Relaxed structures from a DFT study of the aqueous cleavage of the Si-Ge bond of Si(GeH3)2(OH)-GeH3 (a cluster model of SiGe) by HF; 3 further explicit waters

They can include metastable forms and fragments. Learned potentials proposed many of the starting structures.

The reactants' complex (1 F, 3 Ge, 17 H, 4 O and 1 Si atoms, singlet), relaxed in B3LYP-D4 in a continuum of water:
26
pbc="F F F"
O -1.239 -0.081 -0.5
Si -0.656 -0.254 1.062
Ge -1.638 -2.173 2.112
Ge 1.731 -0.506 1.053
Ge -1.256 1.759 2.206
F 1.765 -0.662 -3.276
O -0.527 2.289 -1.673
O 1.944 1.516 -2.282
O -0.426 -1.918 -2.246
H -0.968 -0.785 -1.157
H -1.269 -3.467 1.352
H -1.133 -2.313 3.564
H -3.179 -2.067 2.146
H 2.232 -0.916 2.456
H 2.451 0.806 0.667
H 2.171 -1.597 0.053
H -2.788 1.926 2.291
H -0.681 2.989 1.47
H -0.69 1.744 3.641
H 1.845 0.272 -2.839
H -0.534 2.937 -0.951
H -0.867 1.456 -1.264
H 1.029 1.849 -2.04
H 2.424 1.447 -1.44
H 0.394 -1.534 -2.628
H -0.136 -2.717 -1.779

The products' complex (1 F, 3 Ge, 17 H, 4 O and 1 Si atoms, singlet), relaxed in B3LYP-D4 in a continuum of water:
26
pbc="F F F"
O 0.913 0.097 1.345
Si 1.965 0.793 0.296
Ge 0.948 2.528 -1.014
Ge 3.083 -0.963 -0.884
Ge -1.882 -0.376 -1.642
F 3.117 1.548 1.195
O -2.62 -1.212 1.961
O -0.254 -2.408 1.16
O -1.333 1.197 2.127
H 0.085 0.584 1.656
H 2.009 3.581 -1.396
H 0.35 1.949 -2.309
H -0.175 3.224 -0.219
H 2.095 -1.698 -1.809
H 4.227 -0.39 -1.743
H 3.676 -1.98 0.113
H -2.143 0.02 -3.107
H -2.904 -1.446 -1.213
H -0.461 -0.944 -1.513
H -0.33 -2.605 0.214
H -2.029 0.861 -0.744
H -3.228 -1.228 1.206
H -1.829 -1.72 1.654
H 0.254 -1.565 1.193
H -1.897 0.383 2.065
H -1.638 1.771 1.407

An intermediate (1 F, 3 Ge, 17 H, 4 O and 1 Si atoms, singlet), relaxed in B3LYP-D4 in a continuum of water:
26
pbc="F F F"
O 1.46 0.193 -0.689
Si -0.085 -0.519 -0.933
Ge -0.605 -1.647 -2.989
Ge -1.876 -0.345 0.669
Ge 0.837 -2.588 0.168
F -0.586 1.087 -1.676
O 2.006 0.694 1.887
O 0.173 2.355 2.234
O -0.551 3.176 -0.032
H 1.89 0.448 0.928
H -1.253 -3.025 -2.709
H 0.688 -1.939 -3.794
H -1.556 -0.889 -3.95
H -1.343 -0.274 2.124
H -2.835 0.861 0.498
H -2.75 -1.623 0.609
H 1.429 -2.357 1.598
H -0.182 -3.75 0.392
H 2.015 -3.289 -0.586
H -0.592 1.9 2.632
H 1.54 1.075 -1.087
H 1.845 -0.13 2.376
H -0.122 2.689 1.282
H 0.944 1.632 2.118
H -0.567 2.437 -0.69
H 0.076 3.829 -0.381

An intermediate (1 F, 3 Ge, 17 H, 4 O and 1 Si atoms, singlet), relaxed in B3LYP-D4 in a continuum of water:
26
pbc="F F F"
O -0.321 1.196 0.794
Si 0.697 0.745 2.017
Ge 0.61 -1.613 2.446
Ge 2.859 1.623 1.49
Ge -2.603 -0.838 -0.216
F 0.163 1.49 3.378
O -1.77 1.389 -3.004
O 0.743 -1.457 -1.684
O 0.427 1.081 -1.725
H -1.145 0.609 0.62
H -0.806 -2.073 2.839
H 1.057 -2.385 1.189
H 1.58 -1.958 3.595
H 3.841 1.382 2.652
H 2.779 3.136 1.205
H 3.392 0.907 0.234
H -1.814 -2.067 -0.887
H -3.829 -1.722 0.283
H -3.305 -0.393 -1.593
H -0.142 -1.762 -1.395
H -1.724 1.099 -3.929
H 0.611 0.065 -1.743
H -2.387 0.763 -2.568
H 1.336 -1.707 -0.956
H -0.434 1.226 -2.274
H 0.184 1.264 -0.765
